Relaxed structures from a DFT study of ZrCp(NMe2)3 adsorbed on α-cristobalite SiO2(101) with 2.4 OSiMe3 and 2.4 OH per nm²

They can include metastable forms and reference structures, such as a clean host or a free molecule. Learned potentials proposed many of the starting structures, and made any amorphous part.

A slab (C23H71N3O64Si36Zr), relaxed in r2SCAN+rVV10 with the first 40 atoms held:
198
Lattice="12.8567 0 0 -2.0524 12.6918 0 0 0 36" pbc="T T F"
H 7.08 2.814 5
H 3.353 5.987 5
H -0.375 9.16 5
H 8.755 12.333 5
H 1.73 0.184 5.474
H 10.859 3.357 5.474
H 7.132 6.53 5.474
H 3.405 9.703 5.474
O 5.86 1.102 6.332
O 2.133 4.275 6.332
O 11.262 7.448 6.332
O 7.535 10.621 6.332
Si 6.589 2.542 6.355
Si 2.862 5.715 6.355
Si -0.866 8.888 6.355
Si 8.264 12.061 6.355
Si 2.254 0.294 6.843
O 9.267 0.518 6.773
Si 11.383 3.467 6.843
O 5.539 3.691 6.773
Si 7.656 6.64 6.843
O 1.812 6.864 6.773
Si 3.929 9.813 6.843
O 10.941 10.037 6.773
O 0 2.816 6.898
O 9.129 5.989 6.898
O 5.402 9.162 6.898
O 1.675 12.335 6.898
Si 5.232 0.017 7.345
O 2.383 1.84 7.29
Si 1.505 3.19 7.345
O 11.512 5.013 7.29
Si 10.634 6.363 7.345
O 7.785 8.186 7.29
Si 6.907 9.536 7.345
O 4.058 11.358 7.29
O 7.806 2.577 7.414
O 4.078 5.75 7.414
O 0.351 8.923 7.414
O 9.48 12.096 7.414
Si 9.105 1.723 7.833
Si 5.377 4.893 7.844
Si 1.649 8.067 7.84
O 10.411 2.672 7.865
O 6.681 5.846 7.865
O 2.956 9.015 7.865
Si 10.778 11.235 7.854
O -0.774 12.19 7.865
O 5.267 0.642 8.835
O 10.68 7 8.831
O 6.913 10.152 8.847
O 1.539 3.797 8.851
O 8.894 1.124 9.31
O 5.184 4.294 9.328
O 1.441 7.468 9.322
O 10.591 10.641 9.346
O 9.684 5.031 10.216
O 2.183 11.361 10.211
Si 4.874 0.151 10.321
O 0.564 1.847 10.297
Si 10.301 6.522 10.325
O 5.938 8.184 10.27
Si 6.54 9.682 10.348
Si 1.183 3.337 10.361
O 11.14 0.594 10.62
O 3.671 6.925 10.64
Si 9.631 1.145 10.741
O 7.418 3.777 10.669
O -0.079 10.098 10.747
Si 5.897 4.298 10.777
Si 2.168 7.494 10.761
Si -1.593 10.653 10.82
O 3.76 1.133 10.955
O 0.077 4.321 11.014
O 9.19 7.509 10.956
O 5.431 10.652 11.021
Si 8.904 4.051 11.245
O 6.179 0.203 11.264
Si 12.588 0.87 11.286
O 2.491 3.393 11.306
O 11.609 6.564 11.265
Si 5.134 7.197 11.272
O 7.846 9.744 11.286
Si 1.423 10.395 11.272
O 9.69 2.644 11.355
O 5.923 5.794 11.404
O 2.227 8.995 11.366
O -1.542 12.155 11.425
O 8.793 0.177 11.707
O 5.078 3.305 11.741
O 1.342 6.543 11.759
O 10.402 9.707 11.804
Si 3.699 2.47 11.864
Si -0.028 5.693 11.869
Si 9.042 8.836 11.878
Si 5.361 12.041 11.857
O 8.908 4.677 12.741
O 12.475 1.492 12.782
O 5.061 7.808 12.774
O 1.464 11.03 12.761
H 12.113 2.379 12.875
H 8.434 5.501 12.888
H 4.675 8.682 12.886
H 1.039 11.879 12.921
O 3.47 2.04 13.397
O -0.263 5.358 13.423
O 8.722 8.383 13.377
O 5.167 11.773 13.43
H 7.833 2.2 13.452
H -0.115 8.438 13.458
H 3.66 5.132 13.729
H 11.056 8.04 13.798
H 6.154 1.899 13.901
H 10.033 0.444 14.138
C 7.186 1.827 14.249
H 5.171 4.379 14.249
C -0.796 8.041 14.218
H 6.813 6.122 14.325
H 6.369 9.911 14.279
H -1.131 10.869 14.305
H -0.687 12.579 14.342
H 0.928 3.574 14.433
C 4.129 4.554 14.531
Si 7.648 0.08 14.704
H 2.175 6.911 14.665
Si 3.297 2.91 14.815
Si -0.235 6.358 14.764
Si 8.058 8.175 14.88
C -1.15 11.771 14.933
C 9.491 0.015 14.984
H 8.392 5.682 15.018
H 7.307 2.506 15.098
C 7.566 6.391 15.073
H -0.79 8.745 15.052
C 6.538 9.225 15.108
H 7.81 11.693 15.141
H 10.664 12.045 15.094
H 1.075 1.981 15.182
C 1.477 2.997 15.177
H 5.65 8.598 15.204
H 1.467 11.872 15.339
H 4.128 5.176 15.428
C 1.486 6.564 15.439
H 0.954 10.186 15.387
H 10.493 5.456 15.646
H 9.742 0.602 15.872
H 1.894 5.656 15.878
H 9.774 9.636 15.928
C 0.913 11.135 15.938
C 11.516 5.539 16.015
H 6.628 9.822 16.018
H 3.583 12.23 16.024
H 5.172 1.844 16.071
H 7.09 6.261 16.05
C 9.33 8.661 16.15
C 4.117 2.051 16.241
H 1.291 3.436 16.16
H 11.874 4.527 16.221
H 1.457 7.33 16.221
H 10.143 7.939 16.216
N -0.456 11.561 16.185
C 4.659 12.168 16.19
H 12.166 1.081 16.39
H 4.899 11.13 16.422
H 3.615 1.124 16.528
H 1.463 10.996 16.875
H 11.496 6.085 16.961
H 6.948 0.082 17.068
H 4.052 2.723 17.102
H 8.863 8.722 17.137
H -0.586 8.827 17.215
C 12.21 0.763 17.42
H 9.033 11.531 17.403
C 9.587 12.276 17.955
Zr -0.767 11.889 18.2
C -0.595 8.693 18.297
H 0.547 2.374 18.369
C 0.008 1.444 18.466
H 0.289 8.098 18.579
H 11.376 8.09 18.555
H 2.941 12.296 18.768
N -0.598 9.974 18.959
H 1.894 10.883 19.015
N 2.949 0.05 19.138
H 4.093 1.82 19.287
C 2.076 11.912 19.331
C 9.881 12.236 19.34
H 2.361 2.028 19.566
C 12.697 0.693 19.655
C 3.198 1.35 19.721
H 9.587 11.459 20.029
C -0.58 9.825 20.399
H 2.369 11.882 20.393
H 0.234 0.947 20.628
H 0.306 9.265 20.734
H 3.379 1.275 20.806
H -1.466 9.286 20.772
H -0.55 10.802 20.891

A slab (C23H71N3O64Si36Zr), relaxed in r2SCAN+rVV10 with the first 40 atoms held:
198
Lattice="12.8567 0 0 -2.0524 12.6918 0 0 0 36" pbc="T T F"
H 7.08 2.814 5
H 3.353 5.987 5
H -0.375 9.16 5
H 8.755 12.333 5
H 1.73 0.184 5.474
H 10.859 3.357 5.474
H 7.132 6.53 5.474
H 3.405 9.703 5.474
O 5.86 1.102 6.332
O 2.133 4.275 6.332
O 11.262 7.448 6.332
O 7.535 10.621 6.332
Si 6.589 2.542 6.355
Si 2.862 5.715 6.355
Si -0.866 8.888 6.355
Si 8.264 12.061 6.355
Si 2.254 0.294 6.843
O 9.267 0.518 6.773
Si 11.383 3.467 6.843
O 5.539 3.691 6.773
Si 7.656 6.64 6.843
O 1.812 6.864 6.773
Si 3.929 9.813 6.843
O 10.941 10.037 6.773
O 0 2.816 6.898
O 9.129 5.989 6.898
O 5.402 9.162 6.898
O 1.675 12.335 6.898
Si 5.232 0.017 7.345
O 2.383 1.84 7.29
Si 1.505 3.19 7.345
O 11.512 5.013 7.29
Si 10.634 6.363 7.345
O 7.785 8.186 7.29
Si 6.907 9.536 7.345
O 4.058 11.358 7.29
O 7.806 2.577 7.414
O 4.078 5.75 7.414
O 0.351 8.923 7.414
O 9.48 12.096 7.414
Si 9.104 1.725 7.832
Si 5.376 4.892 7.847
Si 1.647 8.066 7.844
O 10.412 2.67 7.865
O 6.682 5.844 7.866
O 2.957 9.014 7.866
Si 10.777 11.235 7.854
O -0.773 12.188 7.866
O 5.265 0.64 8.833
O 1.569 3.797 8.846
O 10.694 6.993 8.832
O 6.91 10.136 8.858
O 8.875 1.135 9.308
O 5.176 4.302 9.335
O 1.426 7.486 9.332
O 10.573 10.641 9.343
O 0.528 1.852 10.25
O 9.603 5.05 10.187
O 2.155 11.379 10.236
Si 4.847 0.171 10.318
Si 1.15 3.341 10.337
Si 10.254 6.526 10.313
O 5.862 8.215 10.294
Si 6.504 9.697 10.362
O 11.108 0.603 10.614
Si 9.608 1.171 10.74
O 7.366 3.772 10.733
O 3.61 6.93 10.701
Si 5.852 4.32 10.803
Si 2.108 7.51 10.794
O -0.11 10.108 10.753
Si -1.624 10.662 10.822
O 3.73 1.175 10.91
O 0.028 4.351 10.91
O 9.144 7.545 10.888
O 5.408 10.701 11.008
Si 8.868 4.071 11.249
O 6.139 0.241 11.276
Si 12.563 0.886 11.261
O 9.674 2.674 11.345
O 2.41 3.39 11.347
O 11.52 6.544 11.31
Si 5.079 7.218 11.304
O 7.789 9.738 11.336
Si 1.382 10.419 11.296
O 5.888 5.823 11.413
O 2.174 9.011 11.406
O -1.573 12.17 11.413
O 8.759 0.223 11.714
O 4.998 3.358 11.77
Si -0.09 5.665 11.848
O 1.252 6.565 11.775
O 10.365 9.719 11.803
Si 3.645 2.479 11.865
Si 9.015 8.829 11.868
Si 5.33 12.082 11.855
O 12.466 1.533 12.743
O 8.912 4.719 12.737
H 12.121 2.427 12.832
O 5.022 7.821 12.812
O 1.393 11.081 12.775
H 8.438 5.545 12.881
H 1.065 11.979 12.885
H 4.56 8.654 12.951
O 3.431 1.971 13.377
H 7.645 2.273 13.364
O -0.305 5.191 13.367
O 8.752 8.3 13.357
O 5.14 11.832 13.431
H -0.094 8.181 13.669
H 3.388 5.035 13.927
H 11.03 7.946 13.898
H 6.031 1.905 13.968
H 6.417 9.885 14.032
H 9.97 0.995 14.211
C 7.092 1.889 14.224
H 6.566 6.216 14.164
H 4.941 4.35 14.421
C -0.853 7.807 14.364
H 2.024 8.855 14.402
H 0.765 3.264 14.53
H 7.942 11.951 14.477
Si 7.676 0.173 14.659
C 3.886 4.434 14.693
H 3.342 9.991 14.678
C 9.539 0.192 14.813
Si 3.168 2.721 14.848
Si -0.476 6.038 14.799
Si 7.994 8.136 14.825
H 1.009 1.59 15.017
H 7.26 2.589 15.047
H 8.04 5.633 14.977
C 7.285 6.421 14.961
C 6.652 9.409 14.983
H 10.142 5.051 15.108
C 2.787 9.154 15.135
C 1.345 2.616 15.187
H 1.918 6.462 15.16
H 3.469 8.315 15.262
H -0.808 8.437 15.254
H 5.728 8.966 15.358
H 0.398 10.324 15.549
H 3.826 4.979 15.637
H 1.748 11.447 15.586
C 11.048 5.114 15.713
H 6.957 10.194 15.677
C 1.109 6.042 15.76
H 9.844 0.357 15.85
H 11.392 4.091 15.892
H 6.74 6.351 15.908
H 5.127 1.821 16.112
H 1.411 5.055 16.104
H 9.726 9.387 16.081
H 3.728 12.18 16.088
C 4.044 1.825 16.221
H 1.115 2.876 16.223
H 9.988 7.647 16.237
C 9.225 8.422 16.189
C 1.261 10.641 16.155
C 4.81 12.243 16.21
H 3.704 0.793 16.324
N 2.189 9.547 16.395
H 4.494 7.064 16.543
H 5.164 11.246 16.476
H 0.991 6.685 16.638
H 10.798 5.551 16.682
H 7.067 0.222 17.049
H 8.693 8.426 17.145
H 0.892 11.06 17.094
H 3.809 2.338 17.159
C 4.391 7.331 17.584
H -1.008 7.606 17.621
H 5.472 9.277 17.718
H -0.338 9.223 17.873
C 4.906 8.496 18.204
Zr 2.38 8.799 18.337
H 3.191 5.648 18.393
C -0.514 8.257 18.358
H 3.47 11.478 18.419
C 3.713 6.578 18.563
H 0.033 5.678 18.746
N 0.722 7.673 18.849
H 2.217 12.525 19.084
H -1.232 8.427 19.174
C 2.813 11.62 19.281
C 0.456 6.398 19.467
N 1.971 10.461 19.482
C 4.555 8.453 19.574
C 3.81 7.271 19.794
H 1.364 5.963 19.883
H 3.446 11.831 20.158
H -0.276 6.495 20.283
H 4.797 9.199 20.316
H 0.453 11.48 20.533
C 1.117 10.608 20.637
H 3.381 6.963 20.736
H 0.498 9.72 20.766
H 1.698 10.759 21.561

A slab (C23H71N3O64Si36Zr), relaxed in r2SCAN+rVV10 with the first 40 atoms held:
198
Lattice="12.8567 0 0 -2.0524 12.6918 0 0 0 36" pbc="T T F"
H 7.08 2.814 5
H 3.353 5.987 5
H -0.375 9.16 5
H 8.755 12.333 5
H 1.73 0.184 5.474
H 10.859 3.357 5.474
H 7.132 6.53 5.474
H 3.405 9.703 5.474
O 5.86 1.102 6.332
O 2.133 4.275 6.332
O 11.262 7.448 6.332
O 7.535 10.621 6.332
Si 6.589 2.542 6.355
Si 2.862 5.715 6.355
Si -0.866 8.888 6.355
Si 8.264 12.061 6.355
Si 2.254 0.294 6.843
O 9.267 0.518 6.773
Si 11.383 3.467 6.843
O 5.539 3.691 6.773
Si 7.656 6.64 6.843
O 1.812 6.864 6.773
Si 3.929 9.813 6.843
O 10.941 10.037 6.773
O 0 2.816 6.898
O 9.129 5.989 6.898
O 5.402 9.162 6.898
O 1.675 12.335 6.898
Si 5.232 0.017 7.345
O 2.383 1.84 7.29
Si 1.505 3.19 7.345
O 11.512 5.013 7.29
Si 10.634 6.363 7.345
O 7.785 8.186 7.29
Si 6.907 9.536 7.345
O 4.058 11.358 7.29
O 7.806 2.577 7.414
O 4.078 5.75 7.414
O 0.351 8.923 7.414
O 9.48 12.096 7.414
Si 9.104 1.721 7.84
Si 5.377 4.892 7.844
Si 1.648 8.07 7.835
O 10.41 2.672 7.867
O 6.682 5.844 7.865
O 2.958 9.015 7.865
Si 10.778 11.235 7.854
O -0.774 12.191 7.865
O 5.283 0.638 8.835
O 10.675 6.987 8.835
O 6.966 10.156 8.837
O 1.498 3.791 8.862
O 8.889 1.122 9.318
O 5.179 4.296 9.329
O 1.418 7.487 9.316
O 10.588 10.643 9.344
O 5.902 8.205 10.216
O 2.095 11.408 10.204
Si 4.827 0.179 10.312
O 0.457 1.903 10.339
O 9.64 5.058 10.267
Si 10.264 6.55 10.332
Si 6.515 9.697 10.316
Si 1.116 3.377 10.383
O 3.641 6.944 10.62
O 11.079 0.565 10.706
O 7.385 3.783 10.712
Si 9.576 1.143 10.777
Si 5.87 4.329 10.789
Si 2.148 7.534 10.751
O -0.117 10.088 10.797
Si -1.621 10.674 10.829
O 3.726 1.212 10.88
O 9.149 7.566 10.908
O 5.378 10.703 10.864
O 0.037 4.386 11.057
Si 5.106 7.231 11.237
O 6.089 0.201 11.314
Si 12.54 0.88 11.328
O 2.426 3.423 11.329
Si 8.871 4.059 11.285
O 11.552 6.614 11.298
O 7.757 9.751 11.34
Si 1.389 10.425 11.286
O 9.654 2.648 11.373
O 5.904 5.836 11.384
O 2.221 9.038 11.35
O -1.544 12.186 11.404
O 8.692 0.206 11.741
Si 3.658 2.509 11.842
O 5.021 3.374 11.765
O 1.307 6.604 11.75
O 10.333 9.765 11.809
Si 5.291 12.008 11.819
Si -0.066 5.768 11.9
Si 8.996 8.86 11.875
O 5.024 7.865 12.726
O 12.46 1.455 12.844
O 8.875 4.652 12.794
H 4.652 8.745 12.841
O 1.449 11.071 12.773
H 8.528 5.538 12.938
H 1.09 11.954 12.906
H 12.049 2.312 12.987
H 0.025 8.627 13.26
O 5.1 11.533 13.341
O 3.457 2.003 13.355
O 8.724 8.349 13.364
O -0.272 5.537 13.483
H 7.785 1.955 13.772
H 11.271 8.322 13.895
H 6.068 1.588 13.984
H 2.462 6.938 14.147
C -0.526 8.309 14.148
H 4.196 4.965 14.186
H 1.179 3.849 14.295
H 7.837 12.466 14.281
C 7.057 1.479 14.435
H 6.24 9.63 14.508
H 5.491 3.876 14.68
Si 0.06 6.637 14.708
Si 5.419 12.38 14.746
H 7.364 5.877 14.769
H 10.183 2.168 14.89
Si 3.32 2.724 14.851
C 4.47 4.192 14.908
Si 8.224 8.183 14.933
H -0.352 9.066 14.917
H 0.93 2.257 15.004
C 1.534 3.165 15.067
H 9.096 5.826 15.14
C 1.887 6.738 15.054
H 5.769 8.03 15.066
C 6.5 8.828 15.197
C 7.225 12.233 15.156
C 8.168 6.367 15.327
H 7.065 2.034 15.378
H 11.052 3.57 15.518
H 2.281 5.833 15.514
H 7.502 11.242 15.513
C 10.21 2.893 15.72
H 9.292 3.476 15.67
H 2.068 7.566 15.745
H 9.645 10.085 15.657
H 3.283 11.653 15.736
H 9.52 0.262 15.942
H 4.474 4.652 15.9
H 3.243 0.539 16.009
H 1.351 3.628 16.04
C 9.429 9.082 16.036
C 3.785 1.478 16.15
H 10.96 6.006 16.124
H 10.377 8.553 16.129
C 4.326 11.649 16.057
H 11.743 0.809 16.244
H 4.851 1.254 16.155
H 6.409 9.213 16.216
C -0.816 6.078 16.254
H 4.603 10.616 16.275
H 7.917 6.257 16.385
H 7.357 3.843 16.643
H -0.456 5.103 16.591
H 12.466 2.271 16.927
C 11.644 1.553 17.05
N 10.355 2.23 17
H 9.006 9.19 17.039
H 4.406 12.225 16.983
H 3.517 1.865 17.137
H -0.622 6.797 17.056
C 7.5 3.797 17.711
H 11.789 1.045 18.005
H 9.186 5.22 18.046
H 6.691 11.133 18.028
H 8.103 12.18 18.193
H 5.973 2.315 18.351
C 8.454 4.538 18.454
C 6.76 3.006 18.614
Zr 9.196 2.127 18.731
C 7.202 11.833 18.707
N 8.392 0.249 19.078
H 11.589 3.731 19.243
H 4.634 11.694 19.16
H 7.524 11.261 19.591
C 8.293 4.21 19.819
C 5.165 12.447 19.76
C 7.251 3.257 19.918
H 6.521 0.563 19.983
N 10.666 2.09 20.179
H -0.183 2.754 20.241
C 11.649 3.152 20.172
H 8.876 4.6 20.64
H 5.431 11.959 20.711
H 6.901 2.8 20.832
H 11.515 3.851 21.013
H 9.964 0.53 21.379
C 10.71 1.326 21.403
H 11.699 0.865 21.551
H 10.514 1.951 22.29

A slab (C23H71N3O64Si36Zr), relaxed in r2SCAN+rVV10 with the first 40 atoms held:
198
Lattice="12.8567 0 0 -2.0524 12.6918 0 0 0 36" pbc="T T F"
H 7.08 2.814 5
H 3.353 5.987 5
H -0.375 9.16 5
H 8.755 12.333 5
H 1.73 0.184 5.474
H 10.859 3.357 5.474
H 7.132 6.53 5.474
H 3.405 9.703 5.474
O 5.86 1.102 6.332
O 2.133 4.275 6.332
O 11.262 7.448 6.332
O 7.535 10.621 6.332
Si 6.589 2.542 6.355
Si 2.862 5.715 6.355
Si -0.866 8.888 6.355
Si 8.264 12.061 6.355
Si 2.254 0.294 6.843
O 9.267 0.518 6.773
Si 11.383 3.467 6.843
O 5.539 3.691 6.773
Si 7.656 6.64 6.843
O 1.812 6.864 6.773
Si 3.929 9.813 6.843
O 10.941 10.037 6.773
O 0 2.816 6.898
O 9.129 5.989 6.898
O 5.402 9.162 6.898
O 1.675 12.335 6.898
Si 5.232 0.017 7.345
O 2.383 1.84 7.29
Si 1.505 3.19 7.345
O 11.512 5.013 7.29
Si 10.634 6.363 7.345
O 7.785 8.186 7.29
Si 6.907 9.536 7.345
O 4.058 11.358 7.29
O 7.806 2.577 7.414
O 4.078 5.75 7.414
O 0.351 8.923 7.414
O 9.48 12.096 7.414
Si 9.109 1.728 7.827
Si 5.373 4.895 7.838
Si 1.645 8.064 7.843
O 10.412 2.676 7.861
O 6.682 5.843 7.865
O 2.953 9.016 7.868
Si 10.775 11.234 7.85
O -0.774 12.185 7.864
O 1.583 3.817 8.834
O 10.735 7.001 8.83
O 5.225 0.541 8.884
O 6.92 10.16 8.854
O 8.922 1.147 9.31
O 5.15 4.306 9.32
O 1.425 7.439 9.313
O 10.547 10.631 9.329
O 9.725 4.978 10.099
O 0.78 1.76 10.24
O 5.881 8.226 10.227
Si 1.283 3.293 10.33
Si 10.341 6.46 10.297
Si 4.942 0.146 10.434
Si 6.566 9.683 10.362
O 11.249 0.744 10.537
O 7.428 3.79 10.522
O 3.654 6.874 10.62
O -0.057 10.095 10.562
O 2.258 11.358 10.563
Si 9.717 1.189 10.709
Si 5.931 4.346 10.73
Si 2.14 7.42 10.757
Si -1.574 10.611 10.772
O 9.213 7.424 10.928
O 0.097 4.192 10.973
O 3.897 1.192 11.08
Si 8.891 4.064 11.143
O 5.516 10.66 11.12
Si 12.707 0.874 11.232
Si 5.114 7.21 11.223
O 6.325 0.248 11.27
O 2.582 3.44 11.271
O 5.992 5.856 11.331
O 11.605 6.429 11.297
O 7.889 9.65 11.285
O 9.666 2.67 11.371
O 2.182 8.904 11.399
Si 1.336 10.296 11.375
O -1.577 12.096 11.417
O 8.965 0.141 11.656
O 1.326 6.429 11.733
O 5.164 3.41 11.778
O 10.474 9.609 11.754
Si 3.791 2.569 11.912
Si -0.018 5.544 11.857
Si 9.105 8.753 11.851
Si 5.499 12.09 11.888
O 8.791 4.805 12.584
H 8.308 5.639 12.601
O -0.221 1.566 12.7
H 12.385 2.496 12.734
O 5.016 7.827 12.724
H 4.418 8.574 12.839
O 0.902 10.742 12.843
H 7.69 2.309 13.128
O -0.224 5.092 13.389
O 8.849 8.272 13.359
O 3.556 2.299 13.473
O 5.376 11.972 13.494
H 11.402 7.916 13.602
H 4.21 5.177 13.695
H 2.452 5.323 13.671
H 1.293 10.63 13.747
H 2.423 12.39 13.747
H 10.317 1.272 13.927
H 3.455 10.189 13.886
H 8.31 12.214 13.939
H 6.444 6.396 14.048
H 0.262 7.936 13.978
C 7.394 2.033 14.141
H 6.226 9.676 14.128
H 6.303 2.026 14.167
H -0.733 11.522 14.209
C 3.301 5.019 14.283
C -0.725 7.668 14.373
C 9.965 0.391 14.467
H 9.734 5.214 14.534
Si 8.098 0.371 14.584
H 10.554 10.913 14.747
H -1.996 12.655 14.698
H 7.755 2.823 14.805
Si 3.254 3.231 14.817
Si -0.725 5.85 14.793
Si 8.05 8.128 14.804
C 2.268 12.341 14.83
H 0.795 2.869 14.863
H 7.773 5.635 14.946
C 7.128 6.512 14.89
C -1.537 11.685 14.925
H 3.414 0.232 15.024
C 6.875 9.544 14.991
C 3.232 10.131 14.963
H 3.369 5.693 15.14
H 7.427 10.473 15.143
H 10.723 3.944 15.223
C 10.531 5.023 15.245
H -0.918 8.319 15.225
H 3.04 9.088 15.217
H 5.158 0.156 15.312
N 2.085 10.959 15.289
H 10.418 0.41 15.461
H 1.684 1.488 15.503
C 1.645 2.58 15.484
H 4.147 10.455 15.471
H 5.546 3.394 15.774
H 6.512 6.52 15.795
H 6.242 9.384 15.869
C 4.576 3.03 16.114
H 1.442 5.675 16.096
H 9.877 9.171 16.094
C 9.281 8.261 16.197
H 10.195 5.27 16.253
C 0.377 5.52 16.254
H 9.961 7.413 16.252
H 1.347 8.083 16.267
N -1.048 11.645 16.293
C 5.616 12.615 16.344
H 4.68 2 16.46
H 1.47 2.917 16.505
H 0.222 4.503 16.61
H 6.034 11.652 16.64
H 4.551 12.609 16.565
H 8.125 0.686 16.983
H 4.284 3.639 16.977
Zr 0.817 11.13 16.972
H 12.407 0.237 17.122
H 0.06 6.192 17.057
H 8.742 8.322 17.147
H 9.898 11.216 17.107
C 1.195 8.629 17.183
C 10.745 11.906 17.239
H -1.024 8.587 17.428
C -0.053 8.891 17.791
H 3.269 9.184 17.783
C 2.208 9.207 17.988
N 3.5 0.097 18.057
H 1.658 1.109 18.073
H -1.76 11.809 18.272
H 3.386 12.034 18.386
H 5.302 1.097 18.529
H 3.051 2.124 18.451
C 2.621 1.12 18.583
C 4.782 0.147 18.725
C 0.187 9.664 18.95
C 1.586 9.843 19.078
H -0.562 10.037 19.632
H 2.442 0.989 19.663
H 4.68 0.057 19.82
H 2.08 10.392 19.864

The free adsorbate (C11H23N3Zr), relaxed in r2SCAN+rVV10:
38
C11H23N3Zr
Zr -0.235 0.191 0.004
C -2.738 0.538 -0.262
C -2.168 1.706 -0.817
C -1.541 2.424 0.222
C -1.726 1.704 1.427
C -2.467 0.538 1.129
H -3.278 -0.228 -0.799
H -2.189 1.992 -1.858
H -1.012 3.358 0.111
H -1.353 1.987 2.4
H -2.767 -0.224 1.833
C 1.542 -0.323 -2.37
N 0.15 -0.15 -1.997
C -0.702 -0.255 -3.157
H 1.716 -1.312 -2.821
H 1.865 0.432 -3.101
H 2.199 -0.236 -1.501
H -0.567 -1.224 -3.662
H -0.479 0.525 -3.902
H -1.753 -0.171 -2.884
C -0.144 -1.971 2.125
N -0.146 -1.752 0.695
C -0.304 -2.99 -0.033
H -1.079 -2.436 2.479
H 0.681 -2.632 2.43
H -0.017 -1.026 2.663
H 0.501 -3.701 0.208
H -1.254 -3.493 0.207
H -0.281 -2.802 -1.107
C 2.566 0.183 1.158
N 1.409 1.041 0.953
C 1.669 2.345 1.522
H 2.827 0.114 2.225
H 3.454 0.567 0.633
H 2.373 -0.831 0.8
H 1.899 2.276 2.597
H 2.536 2.827 1.044
H 0.815 3.008 1.404
